Relaxed crystal structures

U3Si2C2 (I4/mmm), relaxed in r2SCAN:
{"group": "I4/mmm", "cell": {"a": 3.563, "c": 18.812}, "sites": [["U", "2a", 0, 0, 0], ["U", "4e", 0, 0, 0.3769], ["Si", "4e", 0, 0, 0.2267], ["C", "4e", 0, 0, 0.129]]}

UFeSi (Pnma), relaxed in PBE:
{"group": "Pnma", "cell": {"a": 7.24, "b": 4.017, "c": 6.373}, "sites": [["U", "4c", -0.0119, 0.25, 0.6595], ["Fe", "4c", 0.125, 0.25, 0.0542], ["Si", "4c", 0.3021, 0.25, 0.3815]]}

U7Si2P (Cm), relaxed in r2SCAN:
{"group": "Cm", "cell": {"a": 24.814, "b": 4.01, "c": 4.151, "beta": 97.78}, "sites": [["U", "2a", 0, 0, 0], ["U", "2a", 0.0902, 0, 0.5722], ["U", "2a", 0.1805, 0, 0.1443], ["U", "2a", 0.2883, 0, 0.7312], ["U", "2a", 0.4999, 0, 0.4997], ["U", "2a", 0.6807, 0, 0.6453], ["U", "2a", 0.8877, 0, 0.4101], ["Si", "2a", 0.4123, 0, 0.9286], ["Si", "2a", 0.5906, 0, 0.0724], ["P", "2a", 0.7677, 0, 0.2158]]}

U7Si2As (Aea2), relaxed in r2SCAN:
{"group": "Aea2", "cell": {"a": 5.841, "b": 5.827, "c": 24.87}, "sites": [["U", "4a", 0, 0, 0], ["U", "8b", 0.291, 0.2917, 0.0866], ["U", "8b", 0.2191, 0.2186, 0.9123], ["U", "4a", 0, 0, 0.2055], ["U", "4a", 0, 0, 0.8018], ["Si", "4a", 0, 0, 0.5005], ["Si", "4a", 0, 0, 0.3269], ["As", "4a", 0, 0, 0.6782]]}

U5Si3C (P63/mcm), no spin, relaxed in r2SCAN:
{"group": "P6_3/mcm", "cell": {"a": 8.263, "c": 5.607}, "sites": [["U", "4d", "1/3", "2/3", 0], ["U", "6g", 0.2419, 0, 0.25], ["Si", "6g", 0.6106, 0, 0.25], ["C", "2b", 0, 0, 0]]}

U5Si3O (P63/mcm), relaxed in r2SCAN:
{"group": "P6_3/mcm", "cell": {"a": 8.545, "c": 5.708}, "sites": [["U", "4d", "1/3", "2/3", 0], ["U", "6g", 0.238, 0, 0.25], ["Si", "6g", 0.6107, 0, 0.25], ["O", "2b", 0, 0, 0]]}

U5Si2PO (Cmcm), relaxed in r2SCAN:
{"group": "Cmcm", "cell": {"a": 14.739, "b": 8.431, "c": 5.732}, "sites": [["U", "8e", 0.3344, 0, 0], ["U", "4c", 0, 0.247, 0.25], ["U", "8g", 0.119, 0.8806, 0.25], ["Si", "8g", 0.3048, 0.6939, 0.25], ["P", "4c", 0, 0.6186, 0.25], ["O", "4a", 0, 0, 0]]}
